Relaxed structures from a DFT study of an adlayer of cod on Cu(111)

They can include metastable forms and reference structures, such as a clean host or a free molecule. Learned potentials proposed many of the starting structures, and made any amorphous part.

A slab (C8Cu64H12), relaxed in rev-vdW-DF2 with the first 32 atoms held:
84
Lattice="10.2041 0 0 -5.102 8.837 0 0 0 27.5" pbc="T T F"
Cu 1.276 0.736 6
Cu 3.826 0.736 6
Cu 6.378 0.736 6
Cu 8.929 0.736 6
Cu 0 2.946 6
Cu 2.551 2.946 6
Cu 5.102 2.946 6
Cu 7.653 2.946 6
Cu -1.276 5.155 6
Cu 1.275 5.155 6
Cu 3.826 5.155 6
Cu 6.378 5.155 6
Cu -2.551 7.364 6
Cu 0 7.364 6
Cu 2.551 7.364 6
Cu 5.102 7.364 6
Cu 0 0 8.083
Cu 2.551 0 8.083
Cu 5.102 0 8.083
Cu 7.653 0 8.083
Cu -1.276 2.209 8.083
Cu 1.275 2.209 8.083
Cu 3.826 2.209 8.083
Cu 6.378 2.209 8.083
Cu -2.551 4.418 8.083
Cu 0 4.418 8.083
Cu 2.551 4.418 8.083
Cu 5.102 4.418 8.083
Cu -3.827 6.628 8.083
Cu -1.276 6.628 8.083
Cu 1.276 6.628 8.083
Cu 3.826 6.628 8.083
Cu 7.617 1.495 10.139
Cu -1.311 3.699 10.146
Cu 1.238 3.702 10.145
Cu 3.79 3.7 10.145
Cu 6.345 3.699 10.142
Cu -2.585 5.907 10.143
Cu -0.036 5.909 10.147
Cu 2.515 5.909 10.149
Cu 5.068 5.907 10.144
Cu 1.241 8.118 10.145
Cu 3.79 8.12 10.144
Cu -0.029 1.489 10.156
Cu 2.516 1.486 10.171
Cu 5.061 1.487 10.154
Cu -3.861 8.124 10.155
Cu -1.308 8.125 10.155
Cu 1.228 0.757 12.249
Cu 6.344 0.756 12.196
Cu 8.875 0.761 12.195
Cu -0.047 2.972 12.208
Cu 2.5 2.981 12.195
Cu 5.064 2.973 12.189
Cu 7.61 2.968 12.21
Cu -1.316 5.173 12.212
Cu 1.23 5.18 12.215
Cu 3.783 5.178 12.211
Cu 6.335 5.173 12.205
Cu -2.585 7.372 12.187
Cu -0.035 7.381 12.206
Cu 2.507 7.386 12.214
Cu 5.05 7.38 12.187
Cu 3.784 0.752 12.251
H 4.671 2.05 14.579
H 5.32 7.91 14.56
H 2.456 3.014 14.697
H -2.664 6.957 14.679
H -0.157 1.306 14.978
H -0.061 8.652 14.993
C 3.899 1.538 15.173
C -4.115 8.422 15.16
C 4.128 0.237 15.433
C 0.756 0.885 15.419
C 2.788 2.45 15.596
C -3.005 7.509 15.582
H -3.435 6.723 16.233
C 1.551 1.839 16.275
H 3.214 3.226 16.261
C -1.777 8.117 16.278
H 0.889 2.673 16.554
H -1.117 7.282 16.56
H 1.847 1.363 17.22
H -2.083 8.59 17.221

A slab (C8Cu64H12), relaxed in rev-vdW-DF2 with the first 32 atoms held:
84
Lattice="10.2041 0 0 -5.102 8.837 0 0 0 27.5" pbc="T T F"
Cu 1.276 0.736 6
Cu 3.826 0.736 6
Cu 6.378 0.736 6
Cu 8.929 0.736 6
Cu 0 2.946 6
Cu 2.551 2.946 6
Cu 5.102 2.946 6
Cu 7.653 2.946 6
Cu -1.276 5.155 6
Cu 1.275 5.155 6
Cu 3.826 5.155 6
Cu 6.378 5.155 6
Cu -2.551 7.364 6
Cu 0 7.364 6
Cu 2.551 7.364 6
Cu 5.102 7.364 6
Cu 0 0 8.083
Cu 2.551 0 8.083
Cu 5.102 0 8.083
Cu 7.653 0 8.083
Cu -1.276 2.209 8.083
Cu 1.275 2.209 8.083
Cu 3.826 2.209 8.083
Cu 6.378 2.209 8.083
Cu -2.551 4.418 8.083
Cu 0 4.418 8.083
Cu 2.551 4.418 8.083
Cu 5.102 4.418 8.083
Cu -3.827 6.628 8.083
Cu -1.276 6.628 8.083
Cu 1.276 6.628 8.083
Cu 3.826 6.628 8.083
Cu 5.068 1.495 10.142
Cu 7.618 1.492 10.143
Cu 3.792 3.703 10.145
Cu 6.34 3.705 10.142
Cu -2.589 5.909 10.139
Cu -0.033 5.912 10.146
Cu 2.517 5.91 10.149
Cu 5.066 5.911 10.147
Cu -1.31 8.118 10.142
Cu 1.241 8.12 10.15
Cu 3.791 8.117 10.146
Cu -0.032 1.496 10.171
Cu 2.509 1.49 10.156
Cu -1.305 3.699 10.153
Cu 1.235 3.701 10.158
Cu -3.864 8.126 10.156
Cu 8.872 0.75 12.194
Cu 1.228 0.757 12.249
Cu 3.793 0.757 12.186
Cu 6.33 0.761 12.209
Cu 2.516 2.98 12.196
Cu 5.059 2.971 12.209
Cu 7.599 2.973 12.184
Cu -1.322 5.192 12.192
Cu 1.232 5.187 12.208
Cu 3.784 5.181 12.215
Cu 6.333 5.18 12.209
Cu -2.591 7.38 12.193
Cu -0.042 7.39 12.213
Cu 2.505 7.386 12.216
Cu 5.055 7.383 12.207
Cu -0.043 2.975 12.251
H 2.705 0.373 14.572
H -1.765 3.302 14.568
H 8.422 0.889 14.711
H 2.736 2.785 14.691
H 0.147 4.521 14.969
H -4.309 8 15.001
C 1.939 0.884 15.173
C -0.992 2.798 15.168
C 0.833 0.167 15.443
C 0.116 3.52 15.419
C 8.807 1.425 15.606
C 2.349 2.262 15.593
C 9.852 0.536 16.299
H 7.923 1.521 16.266
H 3.232 2.174 16.255
C 1.307 3.166 16.272
H 1.819 4.103 16.543
H 4.24 8.441 16.591
H -0.028 1.007 17.237
H 0.989 2.714 17.222

A slab (C8Cu64H12), relaxed in rev-vdW-DF2 with the first 32 atoms held:
84
Lattice="10.2041 0 0 -5.102 8.837 0 0 0 27.5" pbc="T T F"
Cu 1.276 0.736 6
Cu 3.826 0.736 6
Cu 6.378 0.736 6
Cu 8.929 0.736 6
Cu 0 2.946 6
Cu 2.551 2.946 6
Cu 5.102 2.946 6
Cu 7.653 2.946 6
Cu -1.276 5.155 6
Cu 1.275 5.155 6
Cu 3.826 5.155 6
Cu 6.378 5.155 6
Cu -2.551 7.364 6
Cu 0 7.364 6
Cu 2.551 7.364 6
Cu 5.102 7.364 6
Cu 0 0 8.083
Cu 2.551 0 8.083
Cu 5.102 0 8.083
Cu 7.653 0 8.083
Cu -1.276 2.209 8.083
Cu 1.275 2.209 8.083
Cu 3.826 2.209 8.083
Cu 6.378 2.209 8.083
Cu -2.551 4.418 8.083
Cu 0 4.418 8.083
Cu 2.551 4.418 8.083
Cu 5.102 4.418 8.083
Cu -3.827 6.628 8.083
Cu -1.276 6.628 8.083
Cu 1.276 6.628 8.083
Cu 3.826 6.628 8.083
Cu -0.033 1.493 10.143
Cu 2.516 1.491 10.146
Cu 1.241 3.705 10.139
Cu -2.582 5.913 10.145
Cu -0.034 5.91 10.147
Cu 2.514 5.91 10.141
Cu 5.069 5.911 10.143
Cu -3.86 8.12 10.15
Cu -1.309 8.12 10.149
Cu 1.24 8.117 10.143
Cu 3.791 8.118 10.142
Cu 5.064 1.498 10.156
Cu 7.617 1.498 10.155
Cu -1.316 3.7 10.156
Cu 3.797 3.698 10.154
Cu 6.342 3.696 10.171
Cu 6.326 0.746 12.188
Cu 1.232 0.759 12.214
Cu 3.775 0.757 12.207
Cu 8.894 0.753 12.187
Cu -0.033 2.971 12.196
Cu 2.497 2.967 12.195
Cu 7.614 2.97 12.25
Cu -1.314 5.183 12.207
Cu 1.233 5.179 12.21
Cu 3.779 5.186 12.186
Cu 6.342 5.194 12.192
Cu -2.593 7.391 12.216
Cu -0.044 7.384 12.213
Cu 2.508 7.385 12.205
Cu 5.058 7.39 12.209
Cu 5.056 2.966 12.251
H 8.548 1.379 14.569
H 4.148 4.445 14.567
H 6.313 0.465 14.672
H 6.386 5.355 14.688
H 3.732 2.216 14.971
H -1.244 3.605 14.99
C 7.785 1.905 15.164
C 4.908 3.914 15.161
C 4.653 2.618 15.413
C 8.038 3.199 15.426
C 6.655 1.013 15.577
C 6.036 4.802 15.587
H 7.064 0.222 16.235
H 5.623 5.59 16.246
C 5.431 1.643 16.261
C 7.254 4.166 16.276
H 4.753 0.819 16.534
H -2.275 4.988 16.563
H 5.736 2.107 17.209
H 6.94 3.694 17.218

A slab (C8Cu64H12), relaxed in rev-vdW-DF2 with the first 32 atoms held:
84
Lattice="10.2041 0 0 -5.102 8.837 0 0 0 27.5" pbc="T T F"
Cu 1.276 0.736 6
Cu 3.826 0.736 6
Cu 6.378 0.736 6
Cu 8.929 0.736 6
Cu 0 2.946 6
Cu 2.551 2.946 6
Cu 5.102 2.946 6
Cu 7.653 2.946 6
Cu -1.276 5.155 6
Cu 1.275 5.155 6
Cu 3.826 5.155 6
Cu 6.378 5.155 6
Cu -2.551 7.364 6
Cu 0 7.364 6
Cu 2.551 7.364 6
Cu 5.102 7.364 6
Cu 0 0 8.083
Cu 2.551 0 8.083
Cu 5.102 0 8.083
Cu 7.653 0 8.083
Cu -1.276 2.209 8.083
Cu 1.275 2.209 8.083
Cu 3.826 2.209 8.083
Cu 6.378 2.209 8.083
Cu -2.551 4.418 8.083
Cu 0 4.418 8.083
Cu 2.551 4.418 8.083
Cu 5.102 4.418 8.083
Cu -3.827 6.628 8.083
Cu -1.276 6.628 8.083
Cu 1.276 6.628 8.083
Cu 3.826 6.628 8.083
Cu -0.033 1.492 10.145
Cu 2.516 1.492 10.145
Cu -1.308 3.701 10.144
Cu 1.242 3.699 10.142
Cu 3.789 3.7 10.139
Cu 6.341 3.703 10.143
Cu -2.586 5.912 10.149
Cu -0.036 5.911 10.144
Cu 5.069 5.911 10.144
Cu -3.862 8.121 10.147
Cu -1.313 8.122 10.144
Cu 5.072 1.488 10.157
Cu 7.613 1.488 10.157
Cu 2.517 5.917 10.153
Cu 1.245 8.122 10.171
Cu 3.787 8.116 10.156
Cu 1.236 0.76 12.214
Cu 3.776 0.76 12.207
Cu 8.9 0.759 12.195
Cu -0.042 2.969 12.209
Cu 2.509 2.968 12.209
Cu 5.054 2.977 12.195
Cu 7.611 2.978 12.188
Cu -1.321 5.176 12.209
Cu 1.231 5.169 12.185
Cu 3.793 5.17 12.193
Cu 6.336 5.179 12.214
Cu -2.598 7.388 12.214
Cu -0.06 7.385 12.191
Cu 5.066 7.384 12.207
Cu 6.33 0.758 12.251
Cu 2.512 7.385 12.251
H 6.916 2.219 14.57
H 1.731 5.706 14.558
H 8.931 0.894 14.688
H -0.277 7.046 14.698
H 4.841 1.313 14.995
H 3.812 6.606 14.959
C 6.909 1.296 15.168
C 1.747 6.629 15.158
C 5.694 0.781 15.434
C 2.966 7.142 15.408
C 8.279 0.861 15.588
C 0.382 7.064 15.594
H 8.699 1.639 16.255
H -0.035 6.278 16.253
C 3.341 8.326 16.262
C 0.232 8.428 16.286
H 4.404 8.223 16.533
H -0.826 8.529 16.578
H 2.788 8.313 17.212
H 0.803 8.43 17.225

A slab (C8Cu64H12), relaxed in rev-vdW-DF2 with the first 32 atoms held:
84
Lattice="10.2041 0 0 -5.102 8.837 0 0 0 27.5" pbc="T T F"
Cu 1.276 0.736 6
Cu 3.826 0.736 6
Cu 6.378 0.736 6
Cu 8.929 0.736 6
Cu 0 2.946 6
Cu 2.551 2.946 6
Cu 5.102 2.946 6
Cu 7.653 2.946 6
Cu -1.276 5.155 6
Cu 1.275 5.155 6
Cu 3.826 5.155 6
Cu 6.378 5.155 6
Cu -2.551 7.364 6
Cu 0 7.364 6
Cu 2.551 7.364 6
Cu 5.102 7.364 6
Cu 0 0 8.083
Cu 2.551 0 8.083
Cu 5.102 0 8.083
Cu 7.653 0 8.083
Cu -1.276 2.209 8.083
Cu 1.275 2.209 8.083
Cu 3.826 2.209 8.083
Cu 6.378 2.209 8.083
Cu -2.551 4.418 8.083
Cu 0 4.418 8.083
Cu 2.551 4.418 8.083
Cu 5.102 4.418 8.083
Cu -3.827 6.628 8.083
Cu -1.276 6.628 8.083
Cu 1.276 6.628 8.083
Cu 3.826 6.628 8.083
Cu 7.618 1.497 10.138
Cu -1.31 3.703 10.145
Cu 1.238 3.704 10.145
Cu 3.791 3.703 10.143
Cu 6.346 3.703 10.142
Cu -2.585 5.911 10.145
Cu -0.036 5.911 10.147
Cu 2.515 5.911 10.149
Cu 5.069 5.91 10.144
Cu 1.241 8.119 10.144
Cu 3.79 8.121 10.142
Cu -0.028 1.492 10.156
Cu 2.517 1.489 10.171
Cu 5.062 1.489 10.153
Cu -3.86 8.128 10.157
Cu -1.309 8.127 10.157
Cu 6.347 0.758 12.192
Cu 8.876 0.762 12.192
Cu -0.047 2.978 12.206
Cu 2.503 2.988 12.192
Cu 5.067 2.978 12.184
Cu 7.612 2.971 12.209
Cu -1.317 5.178 12.214
Cu 1.231 5.184 12.214
Cu 3.785 5.184 12.209
Cu 6.335 5.179 12.209
Cu -2.588 7.378 12.196
Cu -0.036 7.385 12.207
Cu 2.508 7.388 12.213
Cu 5.051 7.384 12.186
Cu 1.232 0.767 12.252
Cu 3.788 0.759 12.251
H 4.896 2.135 14.563
H 5.275 8.463 14.563
H 2.791 3.316 14.694
H -2.828 7.277 14.694
H 0.032 1.886 14.979
H -0.063 8.711 14.974
C 0.99 0.055 15.163
C 4.079 1.704 15.163
C 4.177 0.387 15.419
C 0.892 1.372 15.425
C 3.069 2.722 15.592
C -3.103 7.872 15.592
C 1.782 2.239 16.278
H 3.575 3.452 16.254
H -3.608 7.145 16.257
C -1.813 8.355 16.274
H 1.209 3.136 16.56
H -1.239 7.457 16.553
H 3.042 0.021 17.219
H 2.032 1.734 17.222

A slab (C16Cu64H24), relaxed in rev-vdW-DF2 with the first 32 atoms held:
104
Lattice="10.2041 0 0 -5.102 8.837 0 0 0 27.5" pbc="T T F"
Cu 1.276 0.736 6
Cu 3.826 0.736 6
Cu 6.378 0.736 6
Cu 8.929 0.736 6
Cu 0 2.946 6
Cu 2.551 2.946 6
Cu 5.102 2.946 6
Cu 7.653 2.946 6
Cu -1.276 5.155 6
Cu 1.275 5.155 6
Cu 3.826 5.155 6
Cu 6.378 5.155 6
Cu -2.551 7.364 6
Cu 0 7.364 6
Cu 2.551 7.364 6
Cu 5.102 7.364 6
Cu 0 0 8.083
Cu 2.551 0 8.083
Cu 5.102 0 8.083
Cu 7.653 0 8.083
Cu -1.276 2.209 8.083
Cu 1.275 2.209 8.083
Cu 3.826 2.209 8.083
Cu 6.378 2.209 8.083
Cu -2.551 4.418 8.083
Cu 0 4.418 8.083
Cu 2.551 4.418 8.083
Cu 5.102 4.418 8.083
Cu -3.827 6.628 8.083
Cu -1.276 6.628 8.083
Cu 1.276 6.628 8.083
Cu 3.826 6.628 8.083
Cu 2.517 1.49 10.142
Cu 5.066 1.49 10.142
Cu 7.617 1.49 10.143
Cu 6.34 3.704 10.136
Cu -2.587 5.917 10.134
Cu -0.035 5.915 10.138
Cu -3.861 8.123 10.142
Cu -1.311 8.122 10.147
Cu 1.239 8.12 10.146
Cu 3.792 8.121 10.14
Cu -0.037 1.506 10.169
Cu -1.303 3.7 10.159
Cu 1.228 3.697 10.158
Cu 3.791 3.714 10.156
Cu 2.529 5.907 10.161
Cu 5.056 5.91 10.161
Cu 1.233 0.757 12.204
Cu 3.784 0.761 12.214
Cu 6.33 0.757 12.214
Cu 8.879 0.755 12.203
Cu 2.509 2.962 12.179
Cu 5.063 2.957 12.191
Cu 7.594 2.964 12.179
Cu -1.325 5.201 12.186
Cu 1.227 5.19 12.175
Cu 6.346 5.183 12.176
Cu -2.596 7.396 12.212
Cu -0.046 7.393 12.213
Cu 2.508 7.399 12.199
Cu 5.061 7.403 12.197
Cu -0.057 2.978 12.297
Cu 3.795 5.176 12.293
H 7.384 2.246 14.71
H 0.813 4.11 14.7
H 2.929 4.153 14.744
H 6.588 5.962 14.699
H -1.45 4.446 14.805
H 1.709 6.167 14.849
H 2.003 2.069 14.879
H 5.186 3.829 14.881
C 0.227 3.237 15.015
C 3.506 5.041 15.029
H 3.124 7.18 14.991
H 0.569 1.097 15.101
C -1.105 3.447 15.107
C 4.838 4.839 15.14
C 1.041 2.036 15.421
C 2.677 6.252 15.374
H 4.918 7.665 15.47
C 8.003 2.545 15.584
C 5.932 5.762 15.575
H 9.012 0.633 15.708
H 7.325 3.146 16.218
C 5.516 7.1 16.199
H 6.574 5.215 16.29
C 8.414 1.284 16.358
H -3.772 7.694 16.355
H 7.496 0.718 16.583
C 1.353 2.003 16.926
C 2.383 6.379 16.877
H 1.645 7.192 17.02
H 2.047 1.163 17.122
H 1.934 2.909 17.183
H 1.858 5.465 17.214
C 4.82 6.935 17.527
C 9.114 1.599 17.655
C 3.545 6.62 17.795
C 0.195 1.908 17.877
H 5.475 7.062 18.397
H 8.459 1.602 18.534
H 0.469 2.115 18.918
H 3.283 6.535 18.856

A slab (C16Cu64H24), relaxed in rev-vdW-DF2 with the first 32 atoms held:
104
Lattice="10.2041 0 0 -5.102 8.837 0 0 0 27.5" pbc="T T F"
Cu 1.276 0.736 6
Cu 3.826 0.736 6
Cu 6.378 0.736 6
Cu 8.929 0.736 6
Cu 0 2.946 6
Cu 2.551 2.946 6
Cu 5.102 2.946 6
Cu 7.653 2.946 6
Cu -1.276 5.155 6
Cu 1.275 5.155 6
Cu 3.826 5.155 6
Cu 6.378 5.155 6
Cu -2.551 7.364 6
Cu 0 7.364 6
Cu 2.551 7.364 6
Cu 5.102 7.364 6
Cu 0 0 8.083
Cu 2.551 0 8.083
Cu 5.102 0 8.083
Cu 7.653 0 8.083
Cu -1.276 2.209 8.083
Cu 1.275 2.209 8.083
Cu 3.826 2.209 8.083
Cu 6.378 2.209 8.083
Cu -2.551 4.418 8.083
Cu 0 4.418 8.083
Cu 2.551 4.418 8.083
Cu 5.102 4.418 8.083
Cu -3.827 6.628 8.083
Cu -1.276 6.628 8.083
Cu 1.276 6.628 8.083
Cu 3.826 6.628 8.083
Cu 2.516 1.49 10.142
Cu 5.065 1.49 10.143
Cu 7.616 1.49 10.143
Cu 6.34 3.704 10.136
Cu -2.587 5.917 10.133
Cu -0.035 5.916 10.138
Cu -3.861 8.123 10.142
Cu -1.312 8.123 10.147
Cu 1.238 8.12 10.146
Cu 3.791 8.122 10.14
Cu -0.038 1.505 10.168
Cu -1.305 3.701 10.157
Cu 1.229 3.698 10.158
Cu 3.79 3.714 10.159
Cu 2.529 5.907 10.163
Cu 5.054 5.91 10.162
Cu 1.232 0.758 12.206
Cu 3.783 0.761 12.215
Cu 6.33 0.758 12.215
Cu 8.878 0.755 12.204
Cu 2.506 2.961 12.181
Cu 5.063 2.957 12.192
Cu 7.595 2.965 12.18
Cu -1.325 5.201 12.186
Cu 1.224 5.189 12.175
Cu 6.346 5.184 12.174
Cu -2.596 7.396 12.211
Cu -0.047 7.393 12.213
Cu 2.507 7.4 12.199
Cu 5.059 7.404 12.196
Cu -0.059 2.977 12.289
Cu 3.791 5.176 12.302
H 6.557 5.898 14.646
H 0.746 4.103 14.717
H 7.35 2.189 14.751
H 2.862 4.154 14.753
H -1.521 4.427 14.822
H 1.934 2.054 14.904
H 5.118 3.811 14.86
H 1.65 6.166 14.883
C 0.165 3.232 15.046
C 3.451 5.039 15.021
H 3.07 7.181 14.972
C -1.168 3.435 15.137
C 4.783 4.827 15.113
H 0.496 1.096 15.155
C 2.634 6.256 15.377
H 4.895 7.648 15.365
C 0.979 2.034 15.458
C 5.893 5.741 15.525
C 7.949 2.527 15.625
H 8.972 0.625 15.829
C 5.504 7.106 16.104
H 7.25 3.136 16.228
H -3.776 7.697 16.216
H 6.521 5.204 16.261
C 8.371 1.301 16.449
H 7.456 0.739 16.7
C 2.387 6.401 16.887
C 1.308 2.02 16.961
H 1.638 7.202 17.041
H 1.979 1.161 17.165
H 1.92 2.912 17.192
H 1.892 5.483 17.256
C 4.838 6.996 17.453
C 9.074 1.674 17.729
C 3.572 6.684 17.763
C 0.159 1.98 17.928
H 5.511 7.164 18.301
H 8.422 1.726 18.609
H 3.336 6.641 18.834
H 0.444 2.235 18.955

A slab (C16Cu64H24), relaxed in rev-vdW-DF2 with the first 32 atoms held:
104
Lattice="10.2041 0 0 -5.102 8.837 0 0 0 27.5" pbc="T T F"
Cu 1.276 0.736 6
Cu 3.826 0.736 6
Cu 6.378 0.736 6
Cu 8.929 0.736 6
Cu 0 2.946 6
Cu 2.551 2.946 6
Cu 5.102 2.946 6
Cu 7.653 2.946 6
Cu -1.276 5.155 6
Cu 1.275 5.155 6
Cu 3.826 5.155 6
Cu 6.378 5.155 6
Cu -2.551 7.364 6
Cu 0 7.364 6
Cu 2.551 7.364 6
Cu 5.102 7.364 6
Cu 0 0 8.083
Cu 2.551 0 8.083
Cu 5.102 0 8.083
Cu 7.653 0 8.083
Cu -1.276 2.209 8.083
Cu 1.275 2.209 8.083
Cu 3.826 2.209 8.083
Cu 6.378 2.209 8.083
Cu -2.551 4.418 8.083
Cu 0 4.418 8.083
Cu 2.551 4.418 8.083
Cu 5.102 4.418 8.083
Cu -3.827 6.628 8.083
Cu -1.276 6.628 8.083
Cu 1.276 6.628 8.083
Cu 3.826 6.628 8.083
Cu -0.036 1.494 10.142
Cu 2.52 1.491 10.133
Cu 7.617 1.492 10.136
Cu -1.309 3.704 10.143
Cu 1.239 3.702 10.143
Cu 3.801 3.691 10.147
Cu -2.583 5.912 10.14
Cu -0.036 5.913 10.145
Cu 2.515 5.912 10.136
Cu -1.314 8.118 10.139
Cu 1.242 8.119 10.134
Cu 5.068 1.5 10.153
Cu 6.336 3.7 10.151
Cu 5.065 5.935 10.175
Cu -3.885 8.111 10.186
Cu 3.815 8.108 10.184
Cu 1.239 0.795 12.174
Cu 3.785 0.756 12.186
Cu 6.336 0.75 12.182
Cu 8.879 0.789 12.186
Cu -0.046 2.978 12.22
Cu 2.499 2.97 12.195
Cu 7.62 2.976 12.195
Cu -1.315 5.18 12.215
Cu 1.219 5.176 12.203
Cu 3.761 5.153 12.155
Cu 6.349 5.173 12.175
Cu -2.586 7.386 12.194
Cu -0.046 7.389 12.21
Cu 2.492 7.384 12.185
Cu 5.064 2.966 12.267
Cu 5.048 7.393 12.45
C 5.663 7.19 14.52
C 4.326 7.592 14.504
H 6.831 0.71 14.619
H 4.155 8.669 14.626
H 3.234 5.707 14.673
H 5.848 6.114 14.654
H 1.435 0.287 14.925
H 2.725 3.187 14.911
H 4.83 4.232 14.878
H -2.48 7.793 14.871
H 3.389 1.573 14.976
H 6.914 3.253 14.97
H 2.268 7.144 15.012
C 4.842 3.166 15.128
C 3.272 6.709 15.136
C 6.063 2.599 15.205
C -3.505 8.061 15.177
C 3.489 2.572 15.42
H 4.567 0.148 15.486
C 6.461 1.198 15.55
C 5.397 0.293 16.191
H 7.348 1.25 16.209
H 0.741 8.13 16.326
C 3.645 6.561 16.645
H 4.482 5.845 16.713
C -3.661 7.843 16.717
C 3.137 2.536 16.917
H -3.601 6.757 16.911
H 2.089 2.193 17.021
H 2.793 6.117 17.186
H -2.794 8.302 17.219
H 3.131 3.572 17.302
C 4.042 7.872 17.274
C 5.271 8.417 17.287
C 4.933 0.79 17.537
H 0.266 0.572 17.742
H 3.229 8.457 17.719
C 4.01 1.718 17.825
H 5.454 0.345 18.393
H 3.849 1.927 18.889

A slab (C16Cu64H24), relaxed in rev-vdW-DF2 with the first 32 atoms held:
104
Lattice="10.2041 0 0 -5.102 8.837 0 0 0 27.5" pbc="T T F"
Cu 1.276 0.736 6
Cu 3.826 0.736 6
Cu 6.378 0.736 6
Cu 8.929 0.736 6
Cu 0 2.946 6
Cu 2.551 2.946 6
Cu 5.102 2.946 6
Cu 7.653 2.946 6
Cu -1.276 5.155 6
Cu 1.275 5.155 6
Cu 3.826 5.155 6
Cu 6.378 5.155 6
Cu -2.551 7.364 6
Cu 0 7.364 6
Cu 2.551 7.364 6
Cu 5.102 7.364 6
Cu 0 0 8.083
Cu 2.551 0 8.083
Cu 5.102 0 8.083
Cu 7.653 0 8.083
Cu -1.276 2.209 8.083
Cu 1.275 2.209 8.083
Cu 3.826 2.209 8.083
Cu 6.378 2.209 8.083
Cu -2.551 4.418 8.083
Cu 0 4.418 8.083
Cu 2.551 4.418 8.083
Cu 5.102 4.418 8.083
Cu -3.827 6.628 8.083
Cu -1.276 6.628 8.083
Cu 1.276 6.628 8.083
Cu 3.826 6.628 8.083
Cu 5.06 1.492 10.147
Cu 7.619 1.492 10.141
Cu -1.319 3.708 10.145
Cu 1.239 3.7 10.135
Cu 3.796 3.702 10.137
Cu 6.339 3.702 10.139
Cu 2.518 5.912 10.142
Cu 5.068 5.908 10.134
Cu -1.314 8.123 10.139
Cu 1.239 8.124 10.143
Cu 3.792 8.123 10.142
Cu -0.016 1.478 10.175
Cu 2.49 1.481 10.187
Cu -2.584 5.91 10.153
Cu -0.043 5.909 10.154
Cu -3.866 8.144 10.181
Cu 3.782 0.757 12.204
Cu 6.327 0.763 12.215
Cu 8.868 0.757 12.19
Cu -0.054 2.996 12.156
Cu 2.516 3.002 12.17
Cu 5.06 2.971 12.207
Cu 7.595 2.968 12.194
Cu 1.238 5.184 12.191
Cu 3.782 5.18 12.213
Cu 6.325 5.175 12.2
Cu -2.585 7.377 12.188
Cu -0.044 7.399 12.197
Cu 2.493 7.385 12.198
Cu 5.041 7.358 12.171
Cu -1.317 5.18 12.258
Cu 1.217 0.767 12.455
C 0.342 0.985 14.466
H 0.007 2.028 14.525
C 1.724 0.79 14.553
H 2.348 2.848 14.828
H 1.002 6.78 14.764
H 4.665 7.801 14.75
H -3.062 8.595 14.756
H 8.561 0.252 14.949
H -1.668 3.691 14.936
H 3.67 1.67 14.961
H 0.54 4.325 15.044
H 6.618 5.011 15.027
H -2.711 6.525 15.056
C 4.514 8.827 15.132
C 2.604 1.834 15.188
C -1.485 4.741 15.201
C -0.191 5.107 15.284
H -1.225 7.746 15.401
C -2.735 5.524 15.51
C 0.448 6.41 15.654
C -0.468 7.529 16.168
H 0.139 8.447 16.248
H 1.233 6.201 16.407
C 9.95 0.026 16.655
C 2.38 1.741 16.733
H -4.408 8.322 16.806
H 2.583 0.702 17.044
C -3.033 5.627 17.013
H 6.145 6.023 17.145
C -0.119 1.438 17.168
C 1.007 2.171 17.183
H 3.141 2.372 17.223
H 4.067 8.319 17.213
H 7.132 4.606 17.439
H -1.046 1.927 17.49
H 0.92 3.209 17.523
C -1.069 7.235 17.521
C -2.101 6.445 17.858
H -0.548 7.714 18.358
H -2.322 6.379 18.93
